Relaxed structures from a DFT study of these cases:
- an inhibitor layer of 1-hexene (bound by BuCHCH2 → C6H11* + ½ H2) on bare Cu(111)
- a full inhibitor layer of 1-hexene (bound by BuCHCH2 → C6H11* + ½ H2) on bare Cu(111)

They can include metastable forms and reference structures, such as a clean host or a free molecule. Learned potentials proposed many of the starting structures, and made any amorphous part.

A slab (C18Cu108H33), relaxed in r2SCAN+rVV10 with the first 54 atoms held:
159
Lattice="13.0813 0 0 -6.5407 11.3288 0 0 0 27.5" pbc="T T F"
Cu 2.907 0 6
Cu 7.267 0 6
Cu 11.628 0 6
Cu 0.727 1.259 6
Cu 5.087 1.259 6
Cu 9.448 1.259 6
Cu -1.454 2.518 6
Cu 2.907 2.518 6
Cu 7.267 2.518 6
Cu 0.727 3.776 6
Cu 5.087 3.776 6
Cu 9.448 3.776 6
Cu -1.454 5.035 6
Cu 2.907 5.035 6
Cu 7.267 5.035 6
Cu -3.634 6.294 6
Cu 0.727 6.294 6
Cu 5.087 6.294 6
Cu -1.454 7.553 6
Cu 2.907 7.553 6
Cu 7.267 7.553 6
Cu -3.634 8.811 6
Cu 0.727 8.811 6
Cu 5.087 8.811 6
Cu -5.814 10.07 6
Cu -1.453 10.07 6
Cu 2.907 10.07 6
Cu 1.454 0 8.055
Cu 5.814 0 8.055
Cu 10.174 0 8.055
Cu -0.727 1.259 8.055
Cu 3.634 1.259 8.055
Cu 7.994 1.259 8.055
Cu 1.454 2.518 8.055
Cu 5.814 2.518 8.055
Cu 10.174 2.518 8.055
Cu -0.727 3.776 8.055
Cu 3.634 3.776 8.055
Cu 7.994 3.776 8.055
Cu -2.907 5.035 8.055
Cu 1.454 5.035 8.055
Cu 5.814 5.035 8.055
Cu -0.727 6.294 8.055
Cu 3.634 6.294 8.055
Cu 7.994 6.294 8.055
Cu -2.907 7.553 8.055
Cu 1.454 7.553 8.055
Cu 5.814 7.553 8.055
Cu -5.087 8.811 8.055
Cu -0.727 8.811 8.055
Cu 3.634 8.811 8.055
Cu -2.907 10.07 8.055
Cu 1.454 10.07 8.055
Cu 5.814 10.07 8.055
Cu 2.171 1.246 10.087
Cu 6.537 1.231 10.098
Cu 10.902 1.244 10.083
Cu -0.015 2.512 10.082
Cu 4.353 2.508 10.078
Cu 8.72 2.518 10.114
Cu 2.171 3.763 10.089
Cu 6.534 3.774 10.11
Cu 10.865 3.763 10.122
Cu -0.008 5.024 10.082
Cu 4.35 5.024 10.082
Cu -2.186 6.276 10.074
Cu 2.17 6.281 10.085
Cu 6.54 6.259 10.094
Cu 4.359 7.544 10.079
Cu -4.361 7.553 10.096
Cu 0.002 7.562 10.111
Cu -2.203 8.798 10.107
Cu 2.155 8.8 10.121
Cu 6.55 8.818 10.12
Cu 0.015 10.057 10.149
Cu 4.359 10.064 10.074
Cu -6.524 11.3 10.119
Cu -2.186 11.309 10.084
Cu 2.147 11.317 10.106
Cu 8.699 5.002 10.157
Cu -4.376 10.04 10.165
Cu 2.903 0.038 12.108
Cu 9.468 1.222 12.093
Cu 0.722 1.283 12.11
Cu 5.049 1.274 12.1
Cu -1.437 2.489 12.125
Cu 2.891 2.524 12.138
Cu 7.246 2.507 12.084
Cu 0.723 3.765 12.132
Cu 5.041 3.765 12.108
Cu -1.433 5.016 12.104
Cu 2.89 5.018 12.133
Cu -3.614 6.298 12.081
Cu 0.729 6.255 12.122
Cu 5.047 6.28 12.107
Cu -1.45 7.512 12.091
Cu 2.903 7.515 12.11
Cu 7.246 7.513 12.066
Cu 5.065 8.791 12.094
Cu -1.488 10.069 12.083
Cu 2.938 10.054 12.082
Cu 5.078 11.323 12.121
Cu 7.265 0.045 12.257
Cu 9.49 3.729 12.294
Cu 7.222 5.052 12.256
Cu -3.619 8.766 12.271
Cu 0.724 8.754 12.286
Cu 7.218 10.086 12.307
C 7.172 0.091 14.328
H 7.72 2.826 14.32
C 8.226 3.796 14.337
C 7.379 4.946 14.306
C -3.816 8.807 14.32
H -0.984 10.023 14.287
C 0.108 10.098 14.328
C 9.623 3.77 14.442
C 0.818 8.888 14.425
H 2.838 9.63 14.445
C -4.67 9.958 14.373
H -4.173 10.932 14.378
H -3.017 5.883 14.475
H 6.635 7.84 14.455
C 7.016 9.963 14.466
H 6.467 0.873 14.594
H 6.351 4.784 14.62
H 8.178 0.245 14.706
H 10.06 2.796 14.656
H -1.625 4.85 14.691
H 7.802 5.875 14.679
H -4.241 7.871 14.675
H 0.212 8.013 14.656
H 5.205 8.821 14.65
H -2.802 8.963 14.677
H 6.559 10.925 14.687
H 2.699 7.912 14.757
C 6.261 8.751 14.943
C -2.684 4.953 14.96
C 2.226 8.88 14.97
C -2.796 5.121 16.479
H 6.15 6.413 16.528
H -2.284 7.228 16.517
C 6.345 8.57 16.464
C 2.292 9.158 16.48
H 4.612 7.268 16.579
H 9.234 5.263 16.75
H -0.904 6.145 16.709
H 1.839 10.133 16.685
H 7.398 8.553 16.763
H 3.345 9.235 16.769
C 5.648 7.297 16.926
H 5.901 9.447 16.949
H 10.609 4.194 16.964
C -1.954 6.29 16.972
H 2.009 7.094 17.092
H 0.532 8.06 17.119
C 1.605 8.086 17.316
H 5.638 7.216 18.014
H -2.014 6.405 18.056
H 1.741 8.27 18.383
